Relaxed structures from a DFT study of gaseous GaMe3(OMe2); name: (dimethyl ether)trimethylgallium

They can include metastable forms and fragments. An ion may have rearranged or come apart. Learned potentials proposed many of the starting structures.

The neutral form of GaMe3(OMe2) (5 C, 1 Ga, 15 H and 1 O atoms, singlet), relaxed in ωB97X-D3(BJ):
22
pbc="F F F"
Ga 0.907 0.25 -0.364
C 1.221 -1.077 -1.807
H 0.526 -0.972 -2.656
H 2.241 -0.954 -2.209
H 1.151 -2.111 -1.429
C 0.028 1.973 -0.828
H 0.759 2.643 -1.311
H -0.355 2.508 0.057
H -0.805 1.848 -1.541
C 2.09 0.185 1.229
H 1.854 0.955 1.982
H 3.137 0.347 0.921
H 2.053 -0.801 1.721
C -1.302 -0.102 1.745
O -0.85 -0.712 0.539
C -1.91 -0.978 -0.375
H -0.423 0.05 2.382
H -2.021 -0.765 2.253
H -1.779 0.87 1.534
H -1.466 -1.454 -1.258
H -2.411 -0.042 -0.673
H -2.642 -1.661 0.088

The cation of GaMe3(OMe2) (5 C, 1 Ga, 15 H and 1 O atoms, charge +1, doublet), relaxed in ωB97X-D3(BJ):
22
pbc="F F F"
Ga 0.933 -0.137 -0.208
C 1.048 -1.046 -1.919
H 0.314 -0.68 -2.651
H 2.054 -0.893 -2.338
H 0.899 -2.128 -1.78
C 0.422 2.079 -0.997
H 1.428 2.29 -1.377
H 0.126 2.538 -0.049
H -0.358 1.83 -1.724
C 1.982 0.335 1.356
H 1.601 1.225 1.877
H 3.017 0.538 1.044
H 2 -0.508 2.065
C -1.376 -0.15 1.807
O -0.942 -0.47 0.467
C -1.99 -1.045 -0.344
H -0.518 0.265 2.346
H -1.723 -1.069 2.303
H -2.191 0.588 1.759
H -1.567 -1.265 -1.33
H -2.817 -0.325 -0.434
H -2.343 -1.974 0.128

The anion of GaMe3(OMe2) (5 C, 1 Ga, 15 H and 1 O atoms, charge -1, doublet), relaxed in ωB97X-D3(BJ):
22
pbc="F F F"
Ga 1.618 0.956 -0.842
C 1.509 -0.408 -2.352
H 1.312 0.076 -3.324
H 2.444 -0.988 -2.448
H 0.686 -1.129 -2.166
C -0.122 2.016 -0.73
H -0.19 2.744 -1.557
H -0.2 2.579 0.217
H -1.003 1.35 -0.805
C 2.092 0.036 0.916
H 1.968 0.718 1.776
H 3.145 -0.295 0.907
H 1.471 -0.862 1.103
C -1.698 -0.045 1.963
O -1.939 -1.369 1.526
C -1.606 -1.535 0.162
H -1.935 -0.006 3.038
H -2.338 0.68 1.425
H -0.645 0.249 1.808
H -1.762 -2.595 -0.089
H -0.555 -1.263 -0.039
H -2.25 -0.912 -0.489

The neutral form of GaMe2(OMe2) (4 C, 1 Ga, 12 H and 1 O atoms, doublet), relaxed in ωB97X-D3(BJ):
18
pbc="F F F"
Ga -0.93 -0.896 -0.439
C -0.831 -1.855 1.315
H -1.095 -2.914 1.155
H 0.201 -1.825 1.706
H -1.513 -1.457 2.082
C 0.33 -1.498 -1.873
H 0.264 -0.913 -2.803
H 0.103 -2.547 -2.126
H 1.37 -1.463 -1.504
C 0.636 1.792 -0.837
O 0.297 0.884 0.207
C -0.166 1.542 1.382
H -0.248 2.373 -1.151
H 1.002 1.196 -1.682
H 1.429 2.478 -0.495
H -0.376 0.767 2.129
H -1.088 2.111 1.172
H 0.612 2.225 1.762

The cation of GaMe2(OMe2) (4 C, 1 Ga, 12 H and 1 O atoms, charge +1, singlet), relaxed in ωB97X-D3(BJ):
18
pbc="F F F"
Ga -0.136 -1.118 -0.175
C -0.825 -1.843 1.473
H -0.975 -2.927 1.362
H -0.122 -1.675 2.303
H -1.791 -1.385 1.733
C 0.423 -1.455 -1.987
H -0.191 -0.887 -2.703
H 0.312 -2.526 -2.212
H 1.479 -1.179 -2.134
C 0.606 1.756 -0.874
O 0.103 0.84 0.131
C -0.21 1.503 1.383
H -0.159 2.519 -1.079
H 0.815 1.177 -1.78
H 1.529 2.224 -0.501
H -0.58 0.744 2.08
H -0.984 2.263 1.202
H 0.704 1.969 1.778

The anion of GaMe2(OMe2) (4 C, 1 Ga, 12 H and 1 O atoms, charge -1, singlet), relaxed in ωB97X-D3(BJ):
18
pbc="F F F"
Ga -1.06 -0.703 -1.555
C -1.325 -1.529 0.352
H -1.567 -2.598 0.177
H -0.409 -1.506 0.975
H -2.16 -1.093 0.931
C 0.794 -1.614 -1.899
H 1.344 -1.213 -2.769
H 0.573 -2.681 -2.113
H 1.462 -1.598 -1.015
C 1.255 1.372 0.205
O 0.641 2.312 1.067
C -0.69 1.939 1.369
H 1.284 0.364 0.656
H 2.283 1.717 0.015
H 0.717 1.296 -0.759
H -1.127 2.744 1.98
H -0.725 0.989 1.934
H -1.291 1.803 0.45
